Relaxed crystal structures

Ca3GeN (Pm-3m), relaxed in PBE:
{"group": "Pm-3m", "cell": {"a": 4.816}, "sites": [["Ge", "1a", 0, 0, 0], ["N", "1b", 0.5, 0.5, 0.5], ["Ca", "3c", 0, 0.5, 0.5]]}

Ca7Ge (Fm-3m), relaxed in PBE:
{"group": "Fm-3m", "cell": {"a": 10.526}, "sites": [["Ge", "4a", 0, 0, 0], ["Ca", "4b", 0.5, 0.5, 0.5], ["Ca", "24d", 0, 0.25, 0.25]]}

Ca3Ge (Pnma), relaxed in PBE:
{"group": "Pnma", "cell": {"a": 7.857, "b": 9.813, "c": 6.715}, "sites": [["Ca", "4c", 0.0335, 0.25, 0.8833], ["Ca", "8d", 0.1769, 0.0599, 0.3253], ["Ge", "4c", 0.8922, 0.25, 0.4604]]}

Ca5Ge3H (I4/mcm), relaxed in PBE:
{"group": "I4/mcm", "cell": {"a": 7.744, "c": 14.553}, "sites": [["Ca", "4c", 0, 0, 0], ["Ca", "16l", 0.1662, 0.6662, 0.1496], ["Ge", "4a", 0, 0, 0.25], ["Ge", "8h", 0.3825, 0.8825, 0], ["H", "4b", 0, 0.5, 0.25]]}

Ca7Ge (Cmcm), relaxed in PBE:
{"group": "Cmcm", "cell": {"a": 4.331, "b": 13.072, "c": 21.392}, "sites": [["Ca", "8f", 0, 0.142, 0.0297], ["Ca", "8f", 0, 0.4394, 0.1126], ["Ca", "8f", 0, 0.7337, 0.1699], ["Ca", "4c", 0, 1.007, 0.25], ["Ge", "4c", 0, 0.3417, 0.25]]}

Ca9Ge (Cmcm), relaxed in PBE:
{"group": "Cmcm", "cell": {"a": 4.301, "b": 13.162, "c": 27.384}, "sites": [["Ca", "8f", 0, 0.1478, 0.0316], ["Ca", "8f", 0, 0.4326, 0.0784], ["Ca", "8f", 0, 0.7298, 0.1426], ["Ca", "8f", 0, 0.0243, 0.1876], ["Ca", "4c", 0, 0.2965, 0.25], ["Ge", "4c", 0, 0.6321, 0.25]]}

Ca8Ge (Fm-3m), relaxed in PBE:
{"group": "Fm-3m", "cell": {"a": 11.372}, "sites": [["Ge", "4a", 0, 0, 0], ["Ca", "8c", 0.25, 0.25, 0.25], ["Ca", "24e", 0.2548, 0, 0]]}

CaAlGe (P-6m2), relaxed in PBE:
{"group": "P-6m2", "cell": {"a": 4.266, "c": 4.403}, "sites": [["Ca", "1a", 0, 0, 0], ["Al", "1d", "1/3", "2/3", 0.5], ["Ge", "1f", "2/3", "1/3", 0.5]]}

Ca5Ge (I4/mcm), relaxed in PBE:
{"group": "I4/mcm", "cell": {"a": 7.826, "c": 13.786}, "sites": [["Ca", "4c", 0, 0, 0], ["Ca", "16l", 0.1645, 0.6645, 0.1456], ["Ge", "4a", 0, 0, 0.25]]}

Ca5Sn (I4/mcm), relaxed in PBE:
{"group": "I4/mcm", "cell": {"a": 8.061, "c": 13.961}, "sites": [["Ca", "4c", 0, 0, 0], ["Ca", "16l", 0.1616, 0.6616, 0.1431], ["Sn", "4a", 0, 0, 0.25]]}

Ca8GeC (Fm-3m), relaxed in PBE:
{"group": "Fm-3m", "cell": {"a": 11.109}, "sites": [["Ge", "4a", 0, 0, 0], ["C", "4b", 0.5, 0.5, 0.5], ["Ca", "8c", 0.25, 0.25, 0.25], ["Ca", "24e", 0.2684, 0, 0]]}
